Relaxed structures from a DFT study of these cases:
- As in place of one Si atom in the top plane of the Co/Si-terminated CoSi(100) surface
- As in place of one Si atom 0.6 Å below the Co/Si-terminated CoSi(100) surface
- As in place of one Si atom 3.0 Å below the Co/Si-terminated CoSi(100) surface
- As in place of one Si atom 4.4 Å below the Co/Si-terminated CoSi(100) surface

They can include metastable forms, forms that only their symmetry keeps from distorting, and reference structures, such as a clean host or a free molecule. Many lattices were held, and may come from another functional. Learned potentials proposed many of the starting structures, and made any amorphous part.

A slab (1 As, 40 Co and 39 Si atoms), relaxed in rev-vdW-DF2 with the first 24 atoms held:
80
Lattice="8.833 0 0 0 8.833 0 0 0 23.3" pbc="T T F"
Co 3.776 1.568 5.5
Co 8.193 1.568 5.5
Co 3.776 5.985 5.5
Co 8.193 5.985 5.5
Si 2.903 3.722 5.555
Si 7.319 3.722 5.555
Si 2.903 8.139 5.555
Si 7.319 8.139 5.555
Si 1.514 1.514 6.374
Si 5.93 1.514 6.374
Co 0.64 3.776 6.428
Co 5.056 3.776 6.428
Si 1.514 5.93 6.374
Si 5.93 5.93 6.374
Co 0.64 8.193 6.428
Co 5.056 8.193 6.428
Co 2.848 2.848 7.708
Co 7.265 2.848 7.708
Co 2.848 7.265 7.708
Co 7.265 7.265 7.708
Si 3.722 0.695 7.763
Si 8.139 0.695 7.763
Si 3.722 5.111 7.763
Si 8.139 5.111 7.763
Co 1.576 0.631 8.635
Co 5.993 0.631 8.632
Si 0.688 2.892 8.566
Si 5.103 2.891 8.565
Co 1.576 5.048 8.632
Co 5.993 5.047 8.631
Si 0.688 7.311 8.566
Si 5.105 7.31 8.565
Co 3.776 1.553 9.923
Co 8.197 1.553 9.923
Co 3.778 5.971 9.917
Co 8.196 5.972 9.919
Si 2.902 3.706 9.973
Si 7.321 3.707 9.972
Si 2.904 8.127 9.972
Si 7.322 8.128 9.974
Si 1.513 1.501 10.799
Si 5.929 1.502 10.786
Co 0.643 3.757 10.833
Co 5.058 3.757 10.827
Si 1.513 5.92 10.783
Si 5.931 5.921 10.781
Co 0.644 8.183 10.841
Co 5.056 8.179 10.83
Co 2.84 2.836 12.126
Co 7.26 2.835 12.119
Co 2.839 7.255 12.119
Co 7.261 7.254 12.12
Si 3.717 0.673 12.202
Si 8.146 0.676 12.203
Si 3.726 5.09 12.181
Si 8.143 5.087 12.187
Co 5.991 0.65 13.013
Si 0.704 2.891 13.012
Si 5.115 2.893 12.999
Co 1.574 5.066 13.008
Co 5.993 5.064 13.004
Si 0.693 7.309 13
Si 5.113 7.311 12.991
Co 1.573 0.656 13.069
Co 3.736 1.577 14.311
Co 8.156 1.565 14.316
Co 3.736 5.978 14.297
Co 8.141 5.971 14.306
Si 7.314 3.733 14.516
Si 2.914 3.756 14.495
Si 2.905 8.124 14.502
Si 7.303 8.139 14.52
Co 0.684 3.798 15.115
Co 5.107 3.794 15.108
Co 0.661 8.151 15.116
Co 5.097 8.199 15.103
Si 5.892 1.587 15.175
Si 1.471 5.988 15.177
Si 5.893 6.003 15.159
As 1.44 1.537 15.464

A slab (1 As, 40 Co and 39 Si atoms), relaxed in rev-vdW-DF2 with the first 24 atoms held:
80
Lattice="8.833 0 0 0 8.833 0 0 0 23.3" pbc="T T F"
Co 3.776 1.568 5.5
Co 8.193 1.568 5.5
Co 3.776 5.985 5.5
Co 8.193 5.985 5.5
Si 2.903 3.722 5.555
Si 7.319 3.722 5.555
Si 2.903 8.139 5.555
Si 7.319 8.139 5.555
Si 1.514 1.514 6.374
Si 5.93 1.514 6.374
Co 0.64 3.776 6.428
Co 5.056 3.776 6.428
Si 1.514 5.93 6.374
Si 5.93 5.93 6.374
Co 0.64 8.193 6.428
Co 5.056 8.193 6.428
Co 2.848 2.848 7.708
Co 7.265 2.848 7.708
Co 2.848 7.265 7.708
Co 7.265 7.265 7.708
Si 3.722 0.695 7.763
Si 8.139 0.695 7.763
Si 3.722 5.111 7.763
Si 8.139 5.111 7.763
Co 1.576 0.631 8.632
Co 5.993 0.63 8.63
Si 0.689 2.893 8.566
Si 5.104 2.893 8.565
Co 1.577 5.048 8.633
Co 5.992 5.049 8.63
Si 0.688 7.308 8.566
Si 5.103 7.308 8.565
Co 3.777 1.553 9.92
Co 8.197 1.553 9.919
Co 3.776 5.971 9.924
Co 8.196 5.968 9.923
Si 2.904 3.709 9.975
Si 7.322 3.709 9.971
Si 2.903 8.125 9.974
Si 7.32 8.123 9.971
Si 1.515 1.502 10.789
Si 5.93 1.503 10.781
Co 0.645 3.761 10.835
Co 5.059 3.759 10.826
Si 1.515 5.916 10.797
Si 5.929 5.919 10.785
Co 0.643 8.174 10.829
Co 5.057 8.177 10.828
Co 2.838 2.836 12.116
Co 7.258 2.836 12.117
Co 2.844 7.259 12.126
Co 7.259 7.253 12.119
Si 3.721 0.677 12.2
Si 8.141 0.669 12.185
Si 3.724 5.091 12.198
Si 8.146 5.086 12.196
Co 1.572 0.648 13.027
Co 5.985 0.647 13.005
Si 0.688 2.887 13.002
Si 5.116 2.89 12.99
Co 1.587 5.05 13.04
Co 5.986 5.061 13.008
Si 0.698 7.304 12.997
Si 5.108 7.31 12.992
Co 3.732 1.577 14.324
Co 8.133 1.558 14.299
Co 3.732 6.009 14.331
Co 8.139 5.983 14.306
Si 7.306 3.732 14.534
Si 7.303 8.149 14.511
Si 2.889 8.161 14.547
As 2.892 3.761 14.834
Co 0.641 3.77 15.126
Co 5.139 3.783 15.118
Co 0.654 8.197 15.117
Co 5.096 8.21 15.104
Si 1.416 1.531 15.203
Si 5.909 1.575 15.164
Si 1.432 6.038 15.195
Si 5.907 6.015 15.16

A slab (1 As, 40 Co and 39 Si atoms), relaxed in rev-vdW-DF2 with the first 24 atoms held:
80
Lattice="8.833 0 0 0 8.833 0 0 0 23.3" pbc="T T F"
Co 3.776 1.568 5.5
Co 8.193 1.568 5.5
Co 3.776 5.985 5.5
Co 8.193 5.985 5.5
Si 2.903 3.722 5.555
Si 7.319 3.722 5.555
Si 2.903 8.139 5.555
Si 7.319 8.139 5.555
Si 1.514 1.514 6.374
Si 5.93 1.514 6.374
Co 0.64 3.776 6.428
Co 5.056 3.776 6.428
Si 1.514 5.93 6.374
Si 5.93 5.93 6.374
Co 0.64 8.193 6.428
Co 5.056 8.193 6.428
Co 2.848 2.848 7.708
Co 7.265 2.848 7.708
Co 2.848 7.265 7.708
Co 7.265 7.265 7.708
Si 3.722 0.695 7.763
Si 8.139 0.695 7.763
Si 3.722 5.111 7.763
Si 8.139 5.111 7.763
Co 1.575 0.636 8.634
Co 5.993 0.632 8.628
Si 0.687 2.898 8.563
Si 5.103 2.893 8.566
Co 1.576 5.049 8.635
Co 5.992 5.047 8.635
Si 0.685 7.31 8.564
Si 5.107 7.307 8.567
Co 3.777 1.557 9.921
Co 8.188 1.558 9.916
Co 3.78 5.962 9.924
Co 8.197 5.973 9.924
Si 2.893 8.098 9.945
Si 2.904 3.711 9.979
Si 7.321 3.717 9.978
Si 7.322 8.124 9.975
Si 1.481 1.527 10.778
Si 5.962 1.518 10.767
Co 0.639 3.767 10.834
Co 5.062 3.758 10.844
Si 1.512 5.922 10.793
Si 5.934 5.923 10.789
Co 0.648 8.184 10.836
Co 5.066 8.17 10.826
Co 7.265 2.842 12.135
Co 2.833 2.857 12.136
Co 2.835 7.241 12.13
Co 7.269 7.258 12.128
As 3.717 0.67 12.229
Si 8.143 0.675 12.201
Si 3.729 5.095 12.207
Si 8.15 5.096 12.204
Co 1.551 0.656 13.045
Co 6.004 0.658 13.03
Si 0.69 2.908 13.02
Si 5.136 2.938 13.036
Co 1.577 5.071 13.034
Co 6.004 5.076 13.027
Si 0.697 7.318 13.022
Si 5.143 7.28 13.023
Co 8.145 1.575 14.325
Co 3.729 5.995 14.332
Co 8.146 5.989 14.326
Co 3.734 1.598 14.357
Si 7.317 3.747 14.557
Si 2.897 3.758 14.574
Si 7.307 8.157 14.551
Si 2.872 8.146 14.673
Co 0.682 3.791 15.136
Co 5.106 3.805 15.143
Co 0.664 8.209 15.143
Co 5.093 8.214 15.11
Si 1.464 1.589 15.21
Si 5.898 1.598 15.195
Si 1.463 6.006 15.199
Si 5.895 6.013 15.197

A slab (1 As, 40 Co and 39 Si atoms), relaxed in rev-vdW-DF2 with the first 24 atoms held:
80
Lattice="8.833 0 0 0 8.833 0 0 0 23.3" pbc="T T F"
Co 3.776 1.568 5.5
Co 8.193 1.568 5.5
Co 3.776 5.985 5.5
Co 8.193 5.985 5.5
Si 2.903 3.722 5.555
Si 7.319 3.722 5.555
Si 2.903 8.139 5.555
Si 7.319 8.139 5.555
Si 1.514 1.514 6.374
Si 5.93 1.514 6.374
Co 0.64 3.776 6.428
Co 5.056 3.776 6.428
Si 1.514 5.93 6.374
Si 5.93 5.93 6.374
Co 0.64 8.193 6.428
Co 5.056 8.193 6.428
Co 2.848 2.848 7.708
Co 7.265 2.848 7.708
Co 2.848 7.265 7.708
Co 7.265 7.265 7.708
Si 3.722 0.695 7.763
Si 8.139 0.695 7.763
Si 3.722 5.111 7.763
Si 8.139 5.111 7.763
Si 5.087 2.912 8.537
Co 1.577 0.631 8.639
Co 5.993 0.619 8.624
Si 0.69 2.891 8.569
Co 1.579 5.045 8.636
Co 5.993 5.05 8.64
Si 0.693 7.306 8.565
Si 5.101 7.3 8.564
Co 3.763 1.551 9.923
Co 8.203 1.552 9.927
Co 3.778 5.967 9.93
Co 8.21 5.96 9.93
Si 2.902 3.709 9.984
Si 7.353 3.742 9.972
Si 2.895 8.115 9.982
Si 7.344 8.085 9.961
Si 1.512 1.502 10.804
As 5.926 1.496 10.797
Co 0.655 3.757 10.846
Co 5.057 3.766 10.839
Si 1.521 5.916 10.799
Si 5.934 5.915 10.801
Co 0.647 8.175 10.842
Co 5.048 8.155 10.843
Co 2.851 2.83 12.142
Co 7.269 2.848 12.149
Co 2.839 7.249 12.144
Co 7.263 7.258 12.132
Si 3.693 0.646 12.239
Si 8.175 0.658 12.244
Si 3.729 5.088 12.21
Si 8.149 5.088 12.214
Co 1.567 0.649 13.049
Co 5.989 0.646 13.044
Si 0.699 2.898 13.025
Co 1.581 5.063 13.034
Co 5.994 5.072 13.035
Si 0.698 7.306 13.022
Si 5.114 7.309 13.022
Si 5.101 2.926 13.057
Co 3.733 1.567 14.34
Co 8.151 1.57 14.346
Co 3.732 5.984 14.332
Co 8.149 5.985 14.33
Si 2.902 3.74 14.565
Si 7.319 3.741 14.558
Si 2.897 8.151 14.57
Si 7.316 8.154 14.562
Co 0.687 3.791 15.136
Co 0.684 8.203 15.136
Co 5.101 8.209 15.131
Si 1.478 1.59 15.204
Si 5.896 1.593 15.201
Co 5.106 3.801 15.154
Si 1.477 6.005 15.194
Si 5.895 6.013 15.195
